Relaxed structures: Bi3Ti on amorphous HfO2

The learned potential PET-MAD made the oxide and the electrode by melting and quenching. DFT then relaxed the atoms toward forces of 0.1 eV/Å.

A periodic stack of oxide and electrode (Bi29Hf42O84Ti10), relaxed in r2SCAN:
165
Lattice="10.5 0 0 0 10.5 0 0 0 27.3418" pbc="T T T"
O 6.652 0.623 0.099
O 9.483 10.454 0.144
O 3.771 3.317 0.224
Hf 2.709 1.547 0.354
O 1.433 5.479 0.64
Hf 6.031 2.706 0.76
O 7.991 3.331 0.774
O 3.751 5.973 0.899
O 1.056 8.177 1.016
O 3.955 8.43 1.016
Hf 5.199 10.103 0.97
Hf 5.598 6.708 1.054
O 9.497 5.312 1.167
O 6.641 8.617 1.176
O 9.186 8.044 1.482
O 1.846 0.204 1.635
O 4.485 1.415 1.694
Hf 10.091 3.404 1.659
O 1.707 2.815 1.837
Hf 10.333 9.792 1.833
O 7.189 5.981 2.015
Hf 3.158 4.363 2.052
O 5.235 4.046 2.249
Hf 0.141 6.627 2.166
O 10.053 1.439 2.412
O 6.781 2.046 2.761
O 8.45 9.941 2.894
Hf 7.642 7.984 2.952
O 5.244 9.944 3.004
O 5.255 7.337 3.127
O 0.538 4.753 3.172
O 2.014 7.242 3.242
Hf 3.636 8.565 3.154
Hf 1.655 1.281 3.443
Hf 6.874 4.33 3.463
O 8.767 3.424 3.7
Hf 8.45 1.218 3.829
Hf 5.081 1.404 3.824
O 3.269 2.578 3.797
O 9.301 7.035 3.799
O 0.587 9.879 3.827
O 3.361 5.106 3.87
O 3.161 10.445 4.152
O 6.991 5.91 4.684
O 0.527 2.108 4.845
O 5.653 3.432 4.787
O 7.222 8.43 4.896
O 6.715 0.736 4.957
Hf 0.026 3.997 4.978
Hf 2.37 6.433 5.133
O 3.636 8.128 5.198
O 9.113 0.329 5.548
Hf 3.813 3.72 5.519
Hf 5.611 7.147 5.722
O 0.683 7.416 5.736
O 1.785 4.549 5.796
Hf 0.208 9.395 5.767
O 4.193 1.518 5.898
Hf 8.647 6.786 5.855
O 4.189 5.748 6.134
Hf 3.644 10.147 6.135
O 9.369 5.003 6.189
Hf 7.402 9.906 6.316
O 5.427 9.239 6.647
O 9.05 8.641 6.754
O 1.789 10.027 6.752
O 6.995 6.864 7.046
Bi 3.962 3.026 8.602
Bi 7.337 1.287 8.94
Bi 6.739 4.283 9.143
Bi 10.125 4.346 9.225
Bi 10.33 1.39 9.723
Bi 2.51 5.302 9.796
Bi 5.341 9.234 10.643
Ti 5.319 1.656 11.008
Bi 2.76 0.145 11.767
Bi 9.885 3.288 12.083
Bi 3.412 3.451 12.098
Bi 6.787 3.868 12.252
Bi 7.518 0.33 12.422
Bi 3.448 7.391 12.779
Bi 0.261 7.401 13.021
Bi 7.013 7.756 13.181
Ti 1.466 4.644 13.634
Ti 4.871 10.062 13.709
Ti 2.06 9.448 14.555
Bi 2.221 1.822 14.872
Bi 9.726 0.582 14.969
Bi 6.05 1.878 15.05
Bi 4.043 5.104 15.131
Ti 4.498 8.071 15.448
Ti 1.816 6.747 15.482
Ti 9.763 8.2 15.631
Bi 10.091 5.107 15.741
Ti 6.998 9.627 15.658
Bi 7.215 6.69 16.184
Ti 4.004 0.195 16.443
Bi 1.939 8.895 17.51
Bi 9.794 1.379 18.035
Bi 2.506 2.089 18.027
Bi 2.953 5.336 18.017
Bi 6.183 1.288 18.08
Bi 5.376 8.735 18.196
Bi 8.794 4.361 18.331
Bi 8.776 8.669 18.281
Ti 0.341 6.485 18.49
O 0.606 6.585 20.263
O 6.538 4.58 20.571
O 2.182 0.575 20.659
O 6.825 7.865 20.84
Hf 0.872 1.954 21.156
O 5.101 10.061 21.22
Hf 7.434 6.125 21.397
O 1.422 3.856 21.47
O 9.588 1.641 21.752
O 4.093 2.568 21.803
Hf 3.623 0.535 21.994
Hf 0.725 5.775 22.066
Hf 5.77 3.712 22.18
O 9.175 5.377 22.237
Hf 6.442 9.114 22.304
O 8.473 9.769 22.53
O 6.192 5.629 22.841
O 2.683 5.772 22.833
O 1.817 1.696 23.03
O 7.468 3.055 22.962
O 2.685 9.279 23.037
Hf 2.622 3.592 23.228
O 0.558 7.46 23.198
O 6.405 0.58 23.337
Hf 8.367 1.179 23.257
O 7.799 7.532 23.395
O 5.058 8.02 23.436
O 4.565 3.921 23.835
Hf 9.586 8.609 23.819
O 0.553 4.476 23.891
Hf 8.85 4.345 23.989
Hf 3.091 7.435 23.951
O 4.002 0.775 24.162
O 0.112 10.348 24.423
O 9.375 2.495 24.566
Hf 6.349 6.925 24.708
Hf 2.267 10.4 24.684
O 7.207 5.018 25.085
O 8.129 0.372 25.292
Hf 5.753 0.611 25.285
O 2.582 3.649 25.323
O 4.483 6.308 25.372
O 1.874 6.389 25.544
O 2.684 8.686 25.636
O 9.175 8.21 25.682
O 6.209 9.098 25.652
Hf 4.565 4.233 25.794
O 9.512 5.169 25.784
Hf 9.978 1.19 25.971
O 5.767 2.55 25.983
Hf 0.948 4.692 25.986
O 1.502 1.029 26.207
O 4.054 0.347 26.725
O 7.035 7.001 26.765
Hf 7.916 9.151 26.826
O 0.054 2.963 27.073
Hf 7.976 5.201 27.125
O 5.932 4.78 27.32
Hf 2.45 7.304 27.265

A periodic stack of oxide and electrode (Bi29Hf42O84Ti10), relaxed in r2SCAN:
165
Lattice="10.5 0 0 0 10.5 0 0 0 27.379" pbc="T T T"
Hf 1.264 0.907 0.123
O 0.643 9.51 0.231
Hf 4.852 6.059 0.427
O 9.4 1.011 0.474
O 7.066 5.95 0.514
O 7.41 9.617 0.54
Hf 7.958 4.191 0.614
O 9.345 7.789 0.605
O 3.058 7.875 0.551
Hf 3.946 3.201 0.998
O 5.626 1.745 1.062
Hf 0.992 7.722 1.083
Hf 7.495 7.772 1.462
O 2.026 3.905 1.56
O 9.898 3.87 1.591
O 5.444 7.655 1.591
O 2.651 10.464 1.588
Hf 4.26 9.307 1.801
O 0.88 1.474 2.097
O 4.43 5.007 2.068
O 7.649 3.138 2.331
Hf 9.407 1.832 2.379
O 0.506 6.319 2.451
O 0.58 8.783 2.917
O 4.193 2.651 2.958
Hf 6.119 1.89 3.051
O 7.692 6.045 3.135
O 5.191 10.489 3.131
O 7.892 0.782 3.202
Hf 0.834 4.432 3.206
O 7.513 8.605 3.195
Hf 1.523 10.485 3.342
O 3.342 8.844 3.722
Hf 4.085 4.47 4.025
O 2.465 5.736 4.026
O 9.827 3.042 4.056
O 10.243 0.541 4.245
O 6.17 3.628 4.349
Hf 10.351 7.353 4.287
O 2.146 3.364 4.441
Hf 8.204 4.469 4.392
O 10.057 5.4 4.62
O 4.918 6.358 4.634
Hf 6.82 7.131 4.655
Hf 7.934 9.964 4.789
O 2.702 0.674 4.859
O 6.17 1.123 5.111
Hf 3.104 7.343 5.08
Hf 4.581 10.23 5.114
O 8.798 8.153 5.209
O 6.226 9.003 5.408
O 1.241 7.747 5.531
Hf 9.737 1.85 5.809
O 7.476 5.687 5.759
Hf 2.632 2.32 6.025
O 8.085 3.068 6.033
O 4.254 3.635 5.985
Hf 6.062 2.721 6.289
O 8.636 0.372 6.391
O 3.808 8.812 6.358
O 4.321 1.183 6.79
O 0.868 2.197 6.839
Ti 4.401 8.405 8.085
Bi 3.512 5.742 8.201
Ti 4.482 0.628 8.601
Bi 6.397 5.906 8.861
Bi 6.839 9.416 9.194
Bi 6.694 2.251 9.374
Bi 2.365 9.379 9.706
Bi 10.139 2.309 10.142
Bi 2.85 2.26 10.364
Ti 4.426 7.598 10.767
Bi 2.34 5.603 11.213
Bi 9.518 5.384 11.303
Ti 4.772 0.387 11.511
Bi 9.968 8.48 11.676
Bi 6.191 5.554 12.028
Bi 6.766 9.043 12.323
Bi 6.68 2.304 12.562
Ti 1.065 3.62 12.764
Bi 10.02 1.164 12.881
Ti 3.876 3.298 12.922
Bi 2.993 8.935 12.916
Ti 2.328 1.15 13.612
Ti 3.551 6.102 13.645
Ti 0.551 6.34 13.687
Ti 0.367 9.264 14.276
Bi 4.984 0.895 14.857
Bi 9.164 4.04 15.045
Bi 5.542 4.126 15.25
Bi 5.452 7.717 15.267
Bi 2.117 3.84 15.41
Bi 8.851 7.466 15.466
Bi 8.789 0.34 15.87
Bi 1.972 7.388 16.04
Bi 1.557 0.339 16.313
Bi 10.146 5.524 17.559
Bi 4.561 9.207 17.808
Bi 4.924 6.136 17.895
Bi 7.52 9.622 18.521
Bi 7.656 6.653 19.127
O 1.42 7.448 20.415
O 3.828 5.45 20.5
O 1.825 0.41 20.586
O 4.459 2.173 20.717
Hf 1.98 5.611 20.904
O 9.416 8.902 20.978
O 1.554 3.598 21.23
Hf 1.011 9.2 21.282
O 8.012 1.599 21.392
Hf 2.691 1.887 21.511
O 5.048 8.019 21.489
Hf 5.413 6.034 21.557
O 6.463 4.153 21.666
Hf 6.127 2.048 21.876
O 9.756 5.085 21.982
Hf 8.436 10.263 22.128
O 6.292 -0.001 22.223
Hf 9.212 7.178 22.301
O 7.247 6.355 22.547
Hf 4.576 9.526 22.621
O 2.499 9.429 22.727
O 2.11 5.579 22.866
O 0.425 7.928 22.913
O 10.334 10.433 22.896
O 4.09 1.154 23.028
Hf 7.976 4.444 23.086
Hf 0.722 4.005 23.223
O 7.957 8.578 23.256
O 4.747 6.145 23.436
O 1.828 2.296 23.473
O 6.874 2.719 23.716
O 9.495 3.182 23.99
O 9.186 6.115 24.122
Hf 0.966 9.379 24.308
Hf 6.547 7.26 24.356
O 5.138 8.884 24.404
O 4.05 3.726 24.678
Hf 3.143 5.734 24.743
Hf 3.296 1.776 24.841
O 6.918 5.137 24.795
O 2.377 7.64 24.989
O 1.388 4.61 25.052
Hf 5.92 3.475 25.331
O 10.139 8.375 25.423
O 2.623 10.34 25.427
O 5.222 1.5 25.542
O 0.072 0.408 25.594
O 7.994 0.375 25.608
Hf 9.292 2.04 25.655
O 4.839 6.863 25.903
O 7.634 7.74 25.949
Hf 9.325 6.594 26.007
Hf 3.759 8.669 25.987
O 0.467 2.607 26.619
O 7.532 2.675 26.628
O 9.336 4.629 26.596
Hf 9.189 9.613 26.766
Hf 6.401 0.64 26.941
O 3.139 5.088 26.924
O 2.937 2.089 26.965
O 0.689 6.394 27.002
Hf 1.09 4.437 27.165
O 5.511 4.103 27.277
O 4.848 9.838 27.276

A periodic stack of oxide and electrode (Bi29Hf42O84Ti10), relaxed in r2SCAN:
165
Lattice="10.5 0 0 0 10.5 0 0 0 27.1832" pbc="T T T"
Hf 8.11 4.866 0.121
Hf 8.226 9.671 0.089
Hf 5.448 7.027 0.328
O 1.706 0.555 0.55
O 9.597 8.234 0.679
O 4.223 0.478 0.753
O 6.58 8.799 0.814
O 6.947 0.948 0.961
O 1.679 5.78 1.034
O 1.578 8.331 1.197
O 9.758 5.442 1.292
O 7.044 6.157 1.356
O 4.098 8.403 1.448
O 2.473 3.339 1.55
O 10.39 2.582 1.586
O 5.018 2.957 1.59
O 4.206 5.823 1.575
O 9.262 10.456 1.783
O 7.845 3.714 1.866
Hf 5.675 10.085 2.217
Hf 2.599 1.254 2.281
Hf 8.446 1.815 2.274
Hf 0.596 4.369 2.352
Hf 2.789 7.111 2.405
Hf 10.357 8.835 2.531
Hf 4.303 4.202 2.908
O 1.27 10.348 3.008
Hf 7.871 5.712 3.197
O 4.017 0.224 3.294
O 6.997 0.81 3.399
O 0.984 7.24 3.439
O 8.898 7.526 3.376
O 2.364 5.083 3.456
O 5.803 5.309 3.702
O 5.835 8.871 3.717
O 9.537 4.509 3.848
O 1.87 2.183 3.981
O 9.37 1.705 4.152
O 3.417 7.558 4.316
O 4.324 3.018 4.574
O 9.755 9.668 4.642
Hf 0.912 0.49 4.904
Hf 4.314 9.386 4.985
Hf 7.89 0.424 5.112
O 7.504 6.441 5.136
Hf 1.756 6.391 5.188
Hf 8.992 7.803 5.463
Hf 9.708 3.33 5.604
O 2.478 10.092 5.579
Hf 2.559 3.328 5.677
O 0.91 4.577 5.66
Hf 5.444 6.052 5.661
O 5.76 0.313 5.794
O 3.464 5.33 5.863
O 7.787 2.178 6.03
O 0.28 7.321 6.091
O 0.673 2.087 6.207
Hf 5.651 2.463 6.23
O 6.115 4.333 6.232
O 5.205 8.073 6.37
O 7.895 9.256 6.36
O 3.724 2.479 7.058
Ti 6.209 9.429 7.344
Bi 8.769 5.153 7.911
Ti 4.138 2.759 8.942
Bi 6.754 1.488 9.042
Bi 5.804 5.331 9.106
Bi 2.502 5.034 9.549
Bi 7.152 8.279 9.674
Bi 4.374 10.213 9.697
Bi 9.969 4.425 10.505
Bi 2.473 2.295 11.101
Bi 9.59 7.356 11.297
Ti 4.702 4.384 11.591
Ti 5.372 1.655 11.737
Ti 6.737 6.477 11.757
Bi 8.368 0.583 11.959
Ti 6.126 9.411 12.074
Bi 7.354 3.782 12.402
Bi 4.12 7.197 12.683
Bi 4.29 0.003 14.079
Bi 4.309 3.103 14.098
Bi 0.864 4.085 14.125
Bi 7.914 7.673 14.052
Bi 0.657 7.394 14.441
Ti 5.858 5.613 14.669
Bi 7.32 0.383 14.838
Bi 0.602 0.513 14.804
Bi 8.066 3.734 15.402
Bi 3.72 7.553 15.77
Ti 3.143 4.737 15.889
Ti 0.693 3.203 16.788
Bi 6.588 7.482 16.988
Bi 9.98 7.743 17.241
Bi 1.921 10.2 17.407
Bi 9.569 0.853 17.536
Bi 5.732 4.632 17.615
Bi 3.065 2.474 18.037
Bi 2.018 5.765 18.196
Bi 9.475 4.825 18.313
Ti 1.136 3.893 20.253
O 10.376 7.761 20.334
O 4.636 0.836 20.741
O 0.716 1.985 20.674
O 2.623 9.753 20.681
O 3.003 3.477 21.038
O 6.512 8.949 21.009
Hf 0.64 9.363 21.046
Hf 2.648 1.475 21.095
O 8.019 5.9 21.133
O 9.515 0.056 21.294
Hf 10.191 6.134 21.436
O 4.617 7.11 21.409
Hf 4.497 9.382 21.425
O 9.785 3.903 21.459
O 5.685 4.104 21.493
O 7.591 2.103 21.608
O 1.632 5.572 21.65
Hf 3.638 5.242 21.735
Hf 6.607 7.118 21.907
Hf 5.561 2.127 22.048
Hf 7.744 4.121 22.121
Hf 10.049 1.969 22.345
Hf 7.873 10.004 22.269
O 1.377 0.603 22.657
O 8.392 8.115 22.69
O 0.812 8.456 22.786
O 5.92 0.123 22.861
O 3.687 1.918 22.962
O 3.636 9.221 23.241
O 6.913 5.586 23.468
O 9.731 5.913 23.491
O 0.989 3.077 23.578
O 4.02 4.969 23.609
O 8.692 0.754 23.672
O 8.893 3.334 23.72
O 6.324 2.968 23.848
O 6.175 8.057 23.797
Hf 1.744 9.575 24.098
Hf 2.513 2.034 24.587
Hf 8.146 7.078 24.556
Hf 5.196 9.649 24.616
Hf 10.495 4.475 24.734
Hf 5.548 4.681 24.847
Hf 7.914 2.062 25.027
O 0.936 0.759 25.152
O 3.358 0.135 25.29
O 8.319 8.756 25.52
O 6.264 0.694 25.571
O 1.457 5.583 25.722
O 4.036 2.997 25.836
O 1.54 8.467 25.832
O 6.808 6.122 25.982
O 9.381 6.081 25.979
O 1.502 3.126 26.119
O 9.389 3.411 26.16
O 4.58 8.464 26.157
O 4.377 5.601 26.296
O 8.962 0.927 26.449
O 6.75 3.446 26.361
Hf 0.261 1.695 26.88
Hf 2.807 4.532 26.944
Hf 0.5 6.989 26.992
Hf 5.423 1.948 27.107
Hf 2.972 9.439 27.13
